Relaxed structures: amorphous Ta52Au48

A learned potential made each cell by melting and quenching, and DFT then relaxed it at 0 K.

A cell of the glass, with its volume free (48 Au and 52 Ta atoms), relaxed in r2SCAN:
100
Lattice="12.2245 0 0 0 12.2245 0 0 0 12.2245" pbc="T T T"
Au 1.423 2.555 0.042
Au 3.028 9.546 0.041
Au 9.155 2.286 0.195
Au 1.199 11.645 0.2
Ta 8.167 9.333 0.292
Ta 10.242 7.585 0.794
Au 3.863 6.9 0.986
Au 8.917 5.085 1.123
Ta 6.866 6.877 1.199
Ta 8.519 12.159 1.46
Ta 0.561 9.268 1.57
Au 0.394 6.396 1.662
Au 5.436 9.326 1.725
Ta 6.842 2.582 1.752
Au 2.419 4.487 1.83
Ta 11.246 0.392 1.861
Au 4.104 2.193 2.065
Au 5.784 12.137 2.15
Au 12.001 3.353 2.214
Ta 5.144 4.738 2.178
Au 1.668 1.006 2.453
Ta 9.999 9.874 2.455
Au 2.789 10.694 2.611
Au 9.42 2.57 3.03
Ta 8.609 7.613 3.316
Au 2.439 7.899 3.34
Au 10.301 5.439 3.541
Ta 7.46 10.181 3.505
Ta 7.503 4.603 3.65
Ta 5.841 7.254 3.633
Ta 11.769 7.998 3.835
Au 12.052 10.813 3.915
Ta 0.768 5.14 4.094
Ta 7.13 1.417 4.188
Ta 9.533 12.16 4.187
Ta 11.9 1.756 4.393
Au 3.503 5.519 4.428
Au 4.835 10.023 4.379
Au 2.312 2.972 4.491
Au 4.439 0.521 4.624
Ta 5.214 3.293 4.644
Au 1.776 0.236 5.175
Ta 9.694 9.303 5.396
Ta 1.949 9.799 5.399
Ta 10.466 3.587 5.69
Ta 8.414 6.264 5.806
Ta 4.182 7.885 5.824
Ta 1.478 7.081 5.959
Au 7.23 11.384 5.994
Au 5.778 5.758 6.089
Ta 11.115 6.596 6.075
Ta 6.95 8.631 6.087
Au 7.646 3.61 6.294
Ta 11.437 11.773 6.347
Au 9.068 1.309 6.447
Ta 5.9 1.445 6.8
Ta 0.795 4.333 6.771
Ta 3.096 1.833 6.879
Ta 4.628 10.621 7.09
Ta 11.911 9.264 7.399
Au 0.241 1.751 7.557
Au 4.897 3.816 7.818
Ta 9.206 10.782 7.808
Ta 10.059 4.846 7.909
Au 3.062 5.942 7.926
Ta 9.218 7.8 7.934
Ta 2.571 8.755 7.902
Ta 1.896 11.509 7.882
Au 7.346 5.575 8.512
Ta 5.291 7.849 8.478
Ta 0.355 6.859 8.711
Au 7.146 2.527 8.946
Au 6.614 11.974 8.867
Au 9.894 1.761 8.987
Ta 2.526 3.506 9.133
Ta 4.249 1.13 9.198
Ta 11.464 11.68 9.226
Au 12.101 3.95 9.489
Ta 7.31 9.458 9.48
Ta 4.119 10.277 9.789
Ta 1.096 9.8 10.027
Au 1.667 0.877 10.093
Au 4.882 5.583 10.106
Ta 10.214 9.169 10.063
Au 10.445 6.345 10.329
Au 8.878 4.088 10.377
Ta 2.899 7.495 10.353
Ta 8.836 11.836 10.627
Ta 7.906 7.051 10.829
Au 11.356 1.239 11.338
Au 1.796 5.224 11.322
Au 6.611 1.486 11.418
Au 4.111 3.002 11.372
Ta 5.472 8.303 11.376
Au 0.29 7.79 11.5
Au 6.223 11.021 11.667
Au 3.871 0.21 11.916
Au 6.512 4.466 11.947
Au 11.307 4.368 12.059
Ta 10.83 10.674 12.163

A cell of the glass, with its volume free (48 Au and 52 Ta atoms), relaxed in r2SCAN:
100
Lattice="12.2316 0 0 0 12.2316 0 0 0 12.2316" pbc="T T T"
Au 9.242 2.2 0.093
Au 3.915 3.79 0.22
Au 5.561 6.246 0.594
Au 5.159 9.76 0.617
Ta 2.662 8.062 0.744
Ta 8.15 4.664 0.818
Ta 2.796 11.334 0.851
Au 11.638 3.043 0.953
Ta 7.264 0.493 1.143
Ta 1.852 2.024 1.215
Ta 1.608 5.362 1.44
Ta 4.587 1.245 1.525
Ta 12.134 7.496 1.45
Au 9.166 7.275 1.637
Ta 10.492 9.761 1.829
Ta 0.006 12.056 1.857
Au 6.464 8.099 2.325
Ta 5.919 3.606 2.385
Ta 10.834 5.204 2.446
Ta 9.624 0.474 2.628
Ta 7.854 10.499 2.567
Au 8.968 3.178 2.872
Au 4.145 6.237 2.907
Au 3.135 3.661 3.019
Au 3.729 9.148 2.963
Ta 0.973 9.697 3.007
Au 5.364 11.409 3.236
Ta 7.308 5.719 3.368
Au 2.525 12.199 3.407
Au 11.904 1.994 3.628
Ta 7.049 1.372 3.798
Au 11.085 7.807 3.894
Ta 1.732 7.155 3.969
Au 0.689 4.606 4.131
Ta 8.462 8.467 4.304
Au 4.483 1.751 4.426
Ta 10.459 10.556 4.387
Ta 5.856 9.057 4.79
Au 9.731 5.658 4.95
Ta 5.168 4.52 5.002
Ta 7.861 11.33 5.204
Ta 0.398 11.954 5.185
Au 7.812 3.639 5.38
Ta 2.873 9.965 5.397
Au 9.802 1.075 5.458
Au 4.333 7.117 5.591
Ta 0.223 9.083 5.799
Au 1.254 2.546 6.008
Ta 7.13 6.528 5.983
Au 2.572 5.032 6.295
Au 5.259 11.309 6.268
Au 2.795 0.304 6.4
Au 11.002 3.531 6.378
Au 12.13 6.224 6.549
Au 6.62 1.443 6.577
Ta 9.854 7.844 6.845
Au 4.046 2.709 6.985
Au 7.439 9.245 7.001
Ta 2.195 7.766 7.066
Ta 10.586 10.679 7.122
Au 8.974 5.109 7.571
Au 12.08 0.655 7.715
Au 6.115 4.525 7.667
Ta 1.436 10.537 7.887
Au 8.332 11.842 7.949
Au 8.96 2.337 8.009
Ta 4.449 9.283 7.997
Ta 4.291 6.433 8.457
Ta 12.022 8.406 8.622
Au 4.459 0.242 8.711
Ta 7.201 7.077 8.724
Au 1.551 2.395 8.93
Ta 1.505 5.616 8.865
Au 6.223 2.298 9.307
Au 11.391 3.984 9.337
Ta 9.043 9.172 9.309
Ta 3.803 3.88 9.432
Ta 10.211 6.514 9.458
Au 6.468 10.311 9.496
Ta 2.469 8.4 9.815
Au 11.426 10.812 9.839
Au 10.638 1.343 10.021
Au 8.649 4.165 10.262
Au 2.796 11.009 10.316
Au 7.946 0.362 10.549
Ta 6.057 5.119 10.491
Ta 5.192 8.148 10.642
Ta 3.276 1.481 11.069
Ta 3.244 6.029 11.135
Au 0.539 6.955 11.088
Ta 1.238 3.878 11.223
Ta 8.051 7.053 11.296
Ta 0.667 0.567 11.409
Ta 5.386 11.956 11.412
Ta 10.485 8.574 11.514
Au 6.379 2.693 11.982
Ta 10.62 5.441 11.992
Ta 0.644 9.932 12.149
Au 7.962 9.919 12.07
Ta 10.192 11.721 12.147

A cell of the glass, with its volume free (48 Au and 52 Ta atoms), relaxed in r2SCAN:
100
Lattice="12.228 0 0 0 12.228 0 0 0 12.228" pbc="T T T"
Au 11.559 0.997 0.102
Ta 6.097 2.956 0.358
Au 11.327 3.931 0.424
Au 9.507 7.106 0.436
Au 2.185 8.31 0.748
Au 5.012 8.511 0.886
Au 4.073 1.102 0.995
Ta 8.782 2.107 1.011
Au 5.785 5.649 1.324
Au 7.581 9.378 1.497
Au 11.834 10.944 1.67
Ta 1.481 1.01 1.793
Au 1.335 3.983 1.982
Ta 2.675 10.807 1.956
Ta 3.107 6.017 2.054
Au 12.128 6.478 2.082
Au 5.417 11.031 2.198
Au 10.309 8.663 2.478
Ta 6.367 1.399 2.581
Au 8.652 12.003 2.578
Au 11.01 1.964 2.667
Ta 10.085 4.596 2.732
Ta 4.23 3.459 2.777
Ta 7.343 3.956 2.776
Au 7.991 6.672 2.842
Au 0.925 8.906 3.115
Ta 5.76 8.534 3.511
Ta 3.791 0.752 3.889
Au 3.242 7.774 4.117
Ta 1 11.672 4.051
Au 1.349 2.306 4.179
Au 8.247 9.694 4.157
Ta 5.547 5.68 4.273
Ta 8.718 2.061 4.479
Au 2.563 4.906 4.5
Ta 6.518 12.043 4.641
Au 11.128 9.905 4.747
Au 10.183 6.964 4.775
Au 4.044 10.393 4.83
Ta 5.974 2.827 5.136
Au 11.348 4.11 5.147
Ta 8.504 4.76 5.149
Au 0.676 6.799 5.141
Au 11.281 1.165 5.296
Ta 7.479 7.435 5.493
Ta 1.59 9.484 5.77
Ta 9.183 11.682 5.779
Au 3.335 2.546 6.03
Ta 4.881 7.706 6.28
Ta 6.538 10.162 6.528
Au 1.991 12.146 6.535
Ta 4.658 0.269 6.815
Ta 9.309 9.14 6.844
Au 3.912 5.127 6.875
Ta 7.215 0.785 7.246
Au 1.073 4.776 7.245
Au 6.598 5.5 7.154
Au 11.775 8.371 7.246
Ta 11.553 11.285 7.162
Au 8.251 3.26 7.342
Au 0.374 2.11 7.473
Ta 2.301 7.371 7.471
Ta 9.569 6.5 7.579
Au 4.016 9.712 7.901
Au 5.52 2.806 8.048
Ta 9.889 1.16 8.084
Ta 10.739 4.131 8.133
Ta 7.097 8.199 8.358
Au 2.846 2.599 8.813
Ta 1.283 9.976 8.779
Ta 8.477 10.96 8.757
Au 4.773 7.01 9.033
Ta 0.249 6.778 9.229
Au 3.087 11.975 9.217
Ta 5.8 11.437 9.298
Ta 8.166 5.073 9.422
Ta 2.727 5.234 9.506
Au 0.058 0.477 9.651
Ta 10.966 10.256 9.676
Ta 9.354 8.013 9.932
Ta 0.555 3.632 10.02
Ta 7.488 2.104 10.153
Au 5.554 4.419 10.346
Ta 2.622 8.32 10.3
Ta 4.761 1.547 10.548
Ta 10.156 2.681 10.484
Ta 10.567 5.561 10.613
Au 7.046 9.667 10.94
Au 9.293 0.125 10.992
Au 6.897 6.878 11.145
Au 2.018 1.495 11.332
Ta 12.022 8.41 11.471
Au 4.094 10.686 11.577
Ta 1.281 10.952 11.625
Ta 4.024 6.455 11.653
Ta 1.157 5.827 11.859
Ta 6.71 0.082 12.081
Ta 3.258 3.871 12.079
Ta 8.376 4.61 12.192
Au 9.803 9.976 12.212

A cell of the glass, with its volume free (48 Au and 52 Ta atoms), relaxed in r2SCAN:
100
Lattice="12.2392 0 0 0 12.2392 0 0 0 12.2392" pbc="T T T"
Au 5.415 4.467 0.081
Ta 7.819 2.88 0.427
Ta 2.277 10.876 0.39
Au 9.756 0.986 0.48
Ta 11.619 8.366 0.511
Ta 9.648 10.517 0.784
Au 0.726 5.964 0.864
Ta 5.309 2.032 1.16
Au 2.546 3.732 1.211
Ta 7.047 9.689 1.268
Au 10.132 5.63 1.376
Ta 4.786 11.548 1.392
Au 0.058 12.105 1.4
Ta 4.354 8.838 1.708
Ta 7.32 5.254 1.956
Ta 2.613 1.109 2.101
Au 0.013 2.487 2.239
Ta 9.353 8.06 2.301
Ta 1.681 8.283 2.254
Ta 7.451 0.218 2.354
Au 9.558 3.183 2.532
Au 4.766 6.172 2.463
Ta 11.524 9.982 2.912
Ta 10.184 0.485 3.132
Ta 4.366 3.603 3.307
Au 2.151 5.651 3.282
Ta 2.72 10.72 3.324
Au 11.723 7.178 3.434
Ta 6.848 7.599 3.601
Au 4.954 0.672 3.719
Ta 7 2.792 3.664
Ta 8.649 10.346 3.708
Ta 5.648 10.201 3.805
Au 11.838 4.561 4.125
Ta 9.037 5.482 4.079
Ta 0.569 0.147 4.215
Au 1.932 2.855 4.277
Ta 3.696 7.964 4.431
Ta 6.327 5.014 4.979
Ta 1.077 9.388 4.994
Au 10.719 2.289 5.054
Au 9.691 8.171 5.116
Au 8.298 0.722 5.185
Au 10.764 10.859 5.571
Au 2.873 0.656 5.673
Au 3.605 5.053 5.689
Au 1.159 6.688 5.703
Au 5.007 2.461 5.817
Au 7.03 9.182 5.881
Ta 3.72 10.308 6.074
Au 5.893 11.89 6.278
Ta 8.758 3.768 6.414
Ta 10.726 5.838 6.356
Au 1.103 4.076 6.631
Ta 7.902 6.601 6.566
Au 0.289 1.263 6.849
Ta 5.116 7.033 6.945
Ta 11.743 8.551 7.11
Ta 1.268 10.946 7.228
Ta 2.665 8.19 7.401
Ta 9.847 1.198 7.539
Ta 7.031 1.896 7.618
Au 8.26 11.229 7.586
Au 9.063 8.64 7.935
Ta 4.407 3.719 8.09
Au 11.051 3.737 8.195
Ta 5.647 9.435 8.163
Ta 3.948 0.991 8.291
Au 6.9 4.627 8.26
Au 11.042 10.971 8.478
Au 0.066 6.326 8.589
Au 2.739 5.654 8.745
Ta 1.726 2.598 8.812
Ta 9.433 5.926 8.909
Ta 3.341 10.369 9.249
Ta 6.125 11.889 9.303
Au 6.95 7.297 9.396
Au 0.892 8.948 9.468
Ta 8.765 2.818 9.623
Au 1.473 0.004 9.655
Ta 4.206 7.636 9.822
Au 11.435 1.55 9.912
Au 9.156 12.219 10.156
Ta 5.996 2.448 10.251
Au 10.402 8.755 10.295
Ta 7.816 9.83 10.485
Ta 3.425 3.336 10.707
Au 0.789 4.258 10.767
Ta 4.008 0.464 11.135
Au 7.765 5.115 11.056
Au 11.047 6.147 11.064
Ta 5.118 9.994 11.312
Au 11.985 10.811 11.295
Au 10.477 3.476 11.77
Au 3.215 5.927 11.798
Au 2.342 8.465 11.751
Ta 6.96 0.078 11.895
Au 1.448 1.613 11.876
Ta 8.591 7.596 12.019
Au 5.861 7.31 12.148

A cell of the glass, with its volume free (48 Au and 52 Ta atoms), relaxed in r2SCAN:
100
Lattice="12.2308 0 0 0 12.2308 0 0 0 12.2308" pbc="T T T"
Ta 3.758 4.027 0.008
Au 0.698 11.247 -0.001
Au 2.776 1.282 0.254
Ta 2.017 8.487 0.292
Ta 11.889 6.304 0.405
Au 8.028 2.92 0.485
Ta 0.956 3.552 0.586
Au 7.916 0.238 0.843
Ta 11.407 9.002 0.906
Au 8.525 9.505 1.183
Au 3.292 10.803 1.205
Au 5.349 1.948 1.301
Au 7.543 5.43 1.412
Ta 2.214 5.854 1.423
Ta 10.621 11.554 1.416
Au 10.513 4.039 1.498
Au 6.176 7.924 1.771
Ta 5.948 10.838 1.845
Au 0.444 1.146 1.93
Au 9.739 6.921 1.924
Ta 4.948 5.42 2.304
Ta 3.529 8.221 2.503
Au 9.718 1.626 2.663
Ta 3.021 3.323 2.8
Ta 0.951 10.271 2.819
Au 3.443 0.549 3.103
Ta 0.543 7.514 3.095
Au 6.793 3.364 3.189
Ta 0.33 4.449 3.327
Au 8.51 11.327 3.339
Ta 10.305 9.196 3.415
Au 6.264 0.647 3.962
Au 7.355 6.155 4.029
Au 7.071 9.174 4.038
Ta 2.713 5.973 4.097
Ta 11.226 11.888 4.115
Au 4.398 10.315 4.257
Ta 1.104 1.548 4.441
Au 9.528 3.65 4.429
Au 10.373 6.452 4.503
Au 4.953 7.37 4.86
Ta 4.808 4.476 5.036
Ta 1.837 11.365 5.235
Ta 2.329 8.544 5.274
Ta 8.76 0.854 5.395
Ta 4.153 1.7 5.451
Ta 2.125 3.775 5.61
Ta 12 9.403 5.659
Ta 0.462 6.107 5.813
Ta 6.788 2.888 5.911
Ta 11.617 2.92 6.047
Ta 9.332 10.194 5.972
Au 7.501 7.845 6.343
Au 6.731 11.01 6.254
Au 8.402 5.106 6.421
Ta 11.469 0.035 6.765
Au 4.086 11.558 6.817
Ta 3.119 6.166 7.027
Ta 10.187 7.522 7.025
Au 4.249 8.817 7.225
Ta 1.722 1.503 7.31
Au 5.814 5.712 7.261
Ta 9.087 2.363 7.565
Ta 4.069 3.262 7.719
Ta 6.262 0.996 7.815
Au 10.685 4.801 7.831
Ta 1.631 10.405 7.782
Ta 0.804 7.75 7.985
Ta 8.771 11.921 8.142
Ta 1.194 4.427 8.164
Ta 10.982 9.807 8.404
Au 8.191 9.193 8.619
Au 6.909 3.655 8.738
Ta 11.533 2.093 8.824
Au 8.417 6.314 8.971
Au 5.666 10.549 9.095
Au 3.628 0.64 9.183
Au 5.831 7.53 9.366
Au 0.578 12.08 9.522
Ta 4.07 5.214 9.607
Ta 3.217 8.133 9.621
Ta 11.188 6.726 9.681
Ta 2.205 2.796 10.124
Au 9.312 3.146 10.22
Au 7.586 1.011 10.307
Ta 0.505 8.996 10.434
Au 5.152 2.483 10.51
Au 2.891 10.647 10.515
Au 11.865 4.147 10.556
Au 10.166 11.615 10.592
Ta 1.724 5.974 10.786
Au 9.927 8.78 10.919
Ta 7.63 10.554 11.054
Au 6.43 4.934 11.191
Au 9.388 5.607 11.515
Au 7.445 7.682 11.547
Ta 5.287 12.032 11.62
Au 11.523 1.561 11.655
Ta 5.054 9.379 11.745
Ta 4.403 6.772 12.008

A cell of the glass, with its volume free (48 Au and 52 Ta atoms), relaxed in r2SCAN:
100
Lattice="12.2291 0 0 0 12.2291 0 0 0 12.2291" pbc="T T T"
Ta 4.402 0.288 0.046
Ta 6.283 3.365 0.035
Ta 9.431 4.96 0.152
Ta 8.807 8.207 0.293
Au 11.323 0.745 0.378
Au 11.924 10.238 0.834
Au 4.864 5.453 1.176
Ta 11.182 7.498 1.193
Ta 2.742 10.164 1.176
Ta 1.244 2.467 1.401
Au 3.888 2.815 1.396
Ta 0.06 4.982 1.504
Au 8.962 0.671 1.739
Au 2.058 7.334 1.829
Au 8.18 10.145 1.902
Ta 10.614 2.845 1.962
Au 7.437 6.561 2.036
Au 4.796 8.194 2.042
Ta 5.463 10.885 2.03
Au 6.249 1.366 2.114
Au 8.036 3.47 2.223
Ta 1.098 11.978 2.635
Ta 9.852 5.507 2.937
Au 2.433 4.779 2.985
Ta 3.773 0.492 3.053
Au 10.523 11.002 3.235
Ta 0.702 9.447 3.393
Au 5.496 3.727 3.451
Ta 9.717 8.248 3.483
Ta 0.17 6.783 3.766
Ta 3.516 9.987 3.832
Au 7.671 11.972 3.946
Au 1.903 2.197 4.08
Au 5.607 6.531 4.109
Ta 6.587 9.235 4.103
Au 11.459 1.286 4.173
Ta 12.1 4.078 4.264
Ta 2.975 7.23 4.529
Au 7.714 4.862 4.778
Ta 9.613 3.046 5.076
Ta 5.424 11.515 5.312
Au 6.951 2.273 5.427
Au 2.353 11.997 5.391
Au 3.961 4.762 5.451
Ta 11.953 11.147 5.534
Au 4.186 1.933 5.622
Ta 10.382 5.995 5.587
Ta 7.695 7.375 5.641
Au 9.127 9.954 5.585
Au 11.531 8.454 5.807
Ta 2.025 9.263 6.123
Ta 4.88 8.325 6.275
Ta 1.209 6.252 6.427
Au 1.719 3.505 6.507
Au 8.169 0.072 6.601
Au 10.785 1.054 6.865
Ta 11.34 3.737 7.159
Ta 6.875 9.911 7.418
Au 4.041 10.702 7.488
Ta 5.754 0.867 7.638
Au 6.145 4.066 7.578
Ta 8.826 5.141 7.566
Au 3.813 6.169 7.759
Ta 9.346 8.203 7.794
Au 1.228 11.547 7.827
Ta 8.423 2.415 8.214
Au 10.292 10.729 8.179
Au 3.74 3.021 8.298
Ta 11.455 6.345 8.336
Au 0.396 8.817 8.332
Au 6.821 6.89 8.406
Au 0.938 1.88 9.004
Ta 1.421 4.575 9.23
Au 4.77 8.478 9.231
Au 3.415 0.485 9.397
Ta 8.098 12.105 9.355
Ta 2.122 7.161 9.556
Au 10.608 1.226 9.665
Ta 10.342 4.049 9.758
Ta 5.545 11.107 9.816
Ta 7.478 4.454 10.012
Ta 7.844 9.242 9.998
Ta 5.955 1.921 10.065
Ta 9.2 6.692 10.144
Au 0.012 11.204 10.248
Ta 4.587 4.953 10.251
Ta 10.864 8.798 10.48
Au 2.869 10.211 10.534
Ta 2.977 2.684 10.933
Au 11.903 5.974 11.106
Ta 8.766 2.194 11.404
Ta 12.141 3.139 11.506
Ta 6.591 6.662 11.518
Au 9.574 10.987 11.556
Au 3.814 7.447 11.689
Au 1.104 8.375 11.689
Au 1.733 0.257 12.017
Ta 2.354 5.065 12.049
Au 5.879 9.421 11.967
Ta 7.095 12.13 11.964
